Relaxed surfaces of BiGaSn2O8 (Immm)

Miller indices refer to the conventional cell with roughly a = 6.4 Å, b = 6.7 Å, c = 6.7 Å. A slab's termination, or an adsorbate's site, needn't be the most stable one. Unless it was free, the lattice is the bulk crystal's, which may come from another functional.

A (001) slab (3 Bi, 3 Ga, 24 O and 6 Sn atoms), relaxed in r2SCAN:
36
Lattice="6.3482 0 0 0 6.7288 0 0 0 23.8698" pbc="T T F"
O 3.174 0 7.24
O 0 0 7.291
O 1.485 2.114 8.415
O 4.863 2.114 8.415
O 1.485 4.615 8.415
O 4.863 4.615 8.415
Sn 1.618 0 8.461
Sn 4.731 0 8.461
Bi 3.174 3.364 8.571
Ga 0 3.364 8.748
O 0 0 9.864
O 3.174 0 9.905
O 0 3.364 10.618
O 3.174 3.364 10.627
Bi 0 0 11.935
Ga 3.174 0 11.935
O 1.658 1.325 11.935
O 4.69 1.325 11.935
Sn 1.57 3.364 11.935
Sn 4.778 3.364 11.935
O 1.658 5.404 11.935
O 4.69 5.404 11.935
O 3.174 3.364 13.243
O 0 3.364 13.252
O 0 0 14.006
O 3.174 0 13.965
Ga 0 3.364 15.122
Bi 3.174 3.364 15.299
Sn 1.618 0 15.409
Sn 4.731 0 15.409
O 1.485 2.114 15.455
O 4.863 2.114 15.455
O 1.485 4.615 15.455
O 4.863 4.615 15.455
O 0 0 16.579
O 3.174 0 16.629

A (001) slab with H added as an adsorbate (3 Bi, 3 Ga, 1 H, 24 O and 6 Sn atoms, net moment 0.8 μB), relaxed in r2SCAN with the first 22 atoms held:
37
Lattice="6.3482 0 0 0 6.7288 0 0 0 23.8698" pbc="T T F"
O 0 0 6.041
O 3.174 0 5.99
Sn 1.618 0 7.211
Sn 4.731 0 7.211
O 1.485 2.114 7.165
O 4.863 2.114 7.165
O 1.485 4.615 7.165
O 4.863 4.615 7.165
Bi 3.174 3.364 7.321
Ga 0 3.364 7.498
O 0 0 8.614
O 3.174 0 8.655
O 0 3.364 9.368
O 3.174 3.364 9.377
Bi 0 0 10.685
Ga 3.174 0 10.685
O 1.658 1.325 10.685
O 4.69 1.325 10.685
Sn 1.57 3.364 10.685
Sn 4.778 3.364 10.685
O 1.658 5.404 10.685
O 4.69 5.404 10.685
O 0 3.374 11.967
O 3.174 3.372 12.02
O 3.174 6.711 12.675
O 0 6.713 12.791
Ga 0 3.345 13.827
O 1.417 2.057 14.129
O 4.931 2.057 14.132
Bi 3.174 3.354 14.143
Sn 1.636 6.722 14.084
Sn 4.713 6.723 14.085
O 1.403 4.646 14.2
O 4.945 4.646 14.198
O 3.174 6.713 15.343
O 0 0.03 15.448
H 0 5.963 15.994

A (001) slab (3 Bi, 3 Ga, 24 O and 6 Sn atoms), relaxed in HSE06+D4 with the first 22 atoms held:
36
Lattice="6.3482 0 0 0 6.7288 0 0 0 23.8698" pbc="T T F"
O 0 0 6.041
O 3.174 0 5.99
Sn 1.618 0 7.211
Sn 4.731 0 7.211
O 1.485 2.114 7.165
O 4.863 2.114 7.165
O 1.485 4.615 7.165
O 4.863 4.615 7.165
Bi 3.174 3.364 7.321
Ga 0 3.364 7.498
O 0 0 8.614
O 3.174 0 8.655
O 0 3.364 9.368
O 3.174 3.364 9.377
Bi 0 0 10.685
Ga 3.174 0 10.685
O 1.658 1.325 10.685
O 4.69 1.325 10.685
Sn 1.57 3.364 10.685
Sn 4.778 3.364 10.685
O 1.658 5.404 10.685
O 4.69 5.404 10.685
O 0 3.364 11.986
O 3.174 3.364 11.971
O 0 0 12.724
O 3.174 0 12.706
Ga 0 3.364 13.846
Bi 3.174 3.364 13.994
Sn 1.616 0 14.139
Sn 4.732 0 14.139
O 1.517 2.127 14.154
O 4.831 2.127 14.154
O 1.517 4.601 14.154
O 4.831 4.601 14.154
O 0 0 15.274
O 3.174 0 15.343

A (001) slab with H added as an adsorbate (3 Bi, 3 Ga, 1 H, 24 O and 6 Sn atoms, net moment 1 μB), relaxed in HSE06+D4 with the first 22 atoms held:
37
Lattice="6.3482 0 0 0 6.7288 0 0 0 23.8698" pbc="T T F"
O 0 0 6.041
O 3.174 0 5.99
Sn 1.618 0 7.211
Sn 4.731 0 7.211
O 1.485 2.114 7.165
O 4.863 2.114 7.165
O 1.485 4.615 7.165
O 4.863 4.615 7.165
Bi 3.174 3.364 7.321
Ga 0 3.364 7.498
O 0 0 8.614
O 3.174 0 8.655
O 0 3.364 9.368
O 3.174 3.364 9.377
Bi 0 0 10.685
Ga 3.174 0 10.685
O 1.658 1.325 10.685
O 4.69 1.325 10.685
Sn 1.57 3.364 10.685
Sn 4.778 3.364 10.685
O 1.658 5.404 10.685
O 4.69 5.404 10.685
O 0 3.353 11.946
O 3.174 3.357 12.001
O 3.174 0.019 12.653
O 0 0.018 12.758
Ga 0 3.382 13.799
Sn 1.639 0.006 14.044
Sn 4.709 0.006 14.044
Bi 3.174 3.379 14.104
O 1.427 4.671 14.079
O 4.921 4.671 14.079
O 1.417 2.084 14.154
O 4.931 2.084 14.154
O 3.174 0.006 15.293
O 0 6.704 15.391
H 0 0.762 15.943
